Relaxed surfaces of Mg (P63/mmc)

Miller indices refer to the conventional cell with roughly a = 3.2 Å, c = 5.2 Å. A slab's termination, or an adsorbate's site, needn't be the most stable one. Unless it was free, the lattice is the bulk crystal's, which may come from another functional.

A (0001) slab (Mg6), relaxed in r2SCAN:
6
Lattice="3.1801 0 0 -1.59 2.754 0 0 0 27.2087" pbc="T T F"
Mg 1.59 0.918 7.151
Mg 0 1.836 9.76
Mg 1.59 0.918 12.322
Mg 0 1.836 14.887
Mg 1.59 0.918 17.449
Mg 0 1.836 20.057

A (10-10) slab (Mg12), relaxed in r2SCAN:
12
Lattice="3.1801 0 0 0 5.1555 0 0 0 29.0081" pbc="T T F"
Mg 1.59 3.867 7.284
Mg 0 1.289 8.018
Mg 0 3.867 9.994
Mg 1.59 1.289 10.798
Mg 1.59 3.867 12.713
Mg 0 1.289 13.552
Mg 0 3.867 15.456
Mg 1.59 1.289 16.296
Mg 1.59 3.867 18.21
Mg 0 1.289 19.014
Mg 0 3.867 20.99
Mg 1.59 1.289 21.725

A (10-11) slab (Mg12), relaxed in r2SCAN:
12
Lattice="3.1801 0 0 1.59 5.845 0 0 0 26.8706" pbc="T T F"
Mg 3.18 2.529 7.128
Mg 1.59 5.206 7.485
Mg 1.589 1.214 9.528
Mg 3.178 3.922 9.972
Mg 1.588 5.789 11.995
Mg 1.59 2.648 12.424
Mg 3.18 4.506 14.447
Mg 3.182 1.365 14.876
Mg 1.592 3.231 16.898
Mg 1.591 0.095 17.342
Mg 3.18 1.948 19.385
Mg 1.59 4.625 19.743

A (20-21) slab (Mg24), relaxed in r2SCAN:
24
Lattice="3.1801 0 0 1.59 10.6724 0 0 0 29.1759" pbc="T T F"
Mg 1.59 0.914 7.274
Mg 1.59 8.947 7.382
Mg 1.59 5.989 8.458
Mg 3.18 3.258 8.639
Mg 3.18 0.27 9.908
Mg 3.18 8.236 10.015
Mg 3.18 5.26 11.14
Mg 1.59 2.552 11.346
Mg 3.18 10.236 12.531
Mg 1.59 7.522 12.688
Mg 1.59 4.565 13.815
Mg 3.18 1.846 14.007
Mg 1.59 9.543 15.169
Mg 3.18 6.824 15.361
Mg 3.18 3.867 16.488
Mg 1.59 1.153 16.645
Mg 3.18 8.838 17.83
Mg 1.59 6.129 18.036
Mg 1.59 3.154 19.161
Mg 3.18 0.447 19.268
Mg 1.59 8.131 20.537
Mg 3.18 5.4 20.718
Mg 3.18 2.442 21.794
Mg 3.18 10.475 21.902
